Relaxed structures: Ir(111) on ZrO2(111) (baddeleyite structure)

The metal film is strained to fit the substrate, and the learned potential PET-MAD placed it. DFT then relaxed the substrate's upper half and the film's two nearest planes, with the rest of the film rigid.

The substrate's slab alone (48 O and 24 Zr atoms), relaxed in r2SCAN+rVV10:
72
Lattice="7.3281 0 0 1.0405 13.4869 0 0 0 27.3856" pbc="T T F"
O 3.321 3.567 5.5
O 7.505 10.31 5.5
O 6.253 2.902 5.769
O 1.007 5.459 5.839
O 3.109 9.646 5.769
O 5.191 12.203 5.839
O 4.826 6.27 6.024
O 1.682 13.013 6.024
Zr 2.987 5.273 6.437
Zr 7.171 12.016 6.437
Zr 6.577 4.881 6.503
Zr 3.433 11.625 6.503
Zr 4.346 2.312 6.693
Zr 1.203 9.055 6.693
Zr 0.361 1.599 6.773
Zr 4.545 8.342 6.773
O 5.783 0.697 7.093
O 2.639 7.441 7.093
O 2.43 1.574 7.156
O 6.615 8.318 7.156
O 4.626 4.117 7.619
O 1.482 10.86 7.619
O 0.308 3.471 7.751
O 4.493 10.215 7.751
O 6.794 5.826 8.326
O 3.65 12.57 8.326
O 2.45 5.175 8.499
O 6.635 11.918 8.499
O 0.43 0.945 8.73
O 4.614 7.689 8.73
O 4.364 1.859 8.908
O 1.22 8.602 8.908
Zr 2.452 0.881 9.282
Zr 6.636 7.625 9.282
Zr 5.877 0.402 9.359
Zr 2.733 7.146 9.359
Zr 0.571 4.445 9.516
Zr 4.755 11.188 9.516
Zr 3.999 3.961 9.652
Zr 0.855 10.705 9.652
O 2.142 2.976 9.977
O 6.327 9.719 9.977
O 6.029 3.893 10.163
O 2.886 10.636 10.163
O 0.856 6.41 10.381
O 5.041 13.154 10.381
O 3.842 5.771 10.563
O 8.027 12.514 10.563
O 6.141 1.373 11.14
O 2.998 8.116 11.14
O 1.826 0.728 11.265
O 6.01 7.471 11.265
O 4.034 3.286 11.754
O 0.686 4.139 11.779
O 0.89 10.03 11.754
O 4.871 10.882 11.779
Zr 6.111 3.243 12.12
Zr 2.967 9.987 12.12
Zr 2.118 2.526 12.192
Zr 6.302 9.27 12.192
Zr 7.66 6.31 12.443
Zr 4.063 6.711 12.382
Zr 4.516 13.054 12.443
Zr 8.247 13.454 12.382
O 5.83 5.314 12.862
O 2.686 12.057 12.862
O 2.309 6.122 13.049
O 6.493 12.865 13.049
O 0.211 1.943 13.122
O 4.396 8.687 13.122
O 3.146 1.273 13.381
O 7.33 8.016 13.381

The strained film alone (64 Ir atoms), relaxed in r2SCAN+rVV10:
64
Lattice="7.3281 0 0 1.0405 13.4869 0 0 0 27.3856" pbc="T T F"
Ir 1.879 0.592 15.709
Ir 6.524 1.435 15.709
Ir 3.841 2.278 15.709
Ir 1.158 3.121 15.709
Ir 5.803 3.964 15.709
Ir 3.12 4.806 15.709
Ir 0.437 5.65 15.709
Ir 5.082 6.492 15.709
Ir 2.399 7.335 15.709
Ir 7.044 8.178 15.709
Ir 4.361 9.021 15.709
Ir 1.678 9.864 15.709
Ir 6.323 10.707 15.709
Ir 3.64 11.55 15.709
Ir 0.957 12.393 15.709
Ir 5.602 13.236 15.709
Ir 3.422 0.825 17.901
Ir 0.739 1.668 17.901
Ir 5.384 2.511 17.901
Ir 2.701 3.354 17.901
Ir 7.346 4.197 17.901
Ir 4.663 5.039 17.901
Ir 1.98 5.882 17.901
Ir 6.625 6.725 17.901
Ir 3.942 7.568 17.901
Ir 1.259 8.411 17.901
Ir 5.904 9.254 17.901
Ir 3.221 10.097 17.901
Ir 7.866 10.94 17.901
Ir 5.183 11.783 17.901
Ir 2.5 12.626 17.901
Ir 7.146 13.469 17.901
Ir 0.318 0.223 20.084
Ir 4.963 1.066 20.084
Ir 2.28 1.909 20.084
Ir 6.925 2.752 20.084
Ir 4.242 3.595 20.084
Ir 1.559 4.438 20.084
Ir 6.204 5.281 20.084
Ir 3.521 6.123 20.084
Ir 0.838 6.966 20.084
Ir 5.483 7.809 20.084
Ir 2.8 8.652 20.084
Ir 7.445 9.495 20.084
Ir 4.762 10.338 20.084
Ir 2.079 11.181 20.084
Ir 6.724 12.024 20.084
Ir 4.041 12.867 20.084
Ir 1.866 0.504 22.298
Ir 6.511 1.347 22.298
Ir 3.828 2.19 22.298
Ir 1.145 3.033 22.298
Ir 5.79 3.876 22.298
Ir 3.107 4.719 22.298
Ir 7.752 5.562 22.298
Ir 5.069 6.404 22.298
Ir 2.386 7.247 22.298
Ir 7.031 8.09 22.298
Ir 4.348 8.933 22.298
Ir 1.665 9.776 22.298
Ir 6.31 10.619 22.298
Ir 3.627 11.462 22.298
Ir 8.272 12.305 22.298
Ir 5.589 13.148 22.298
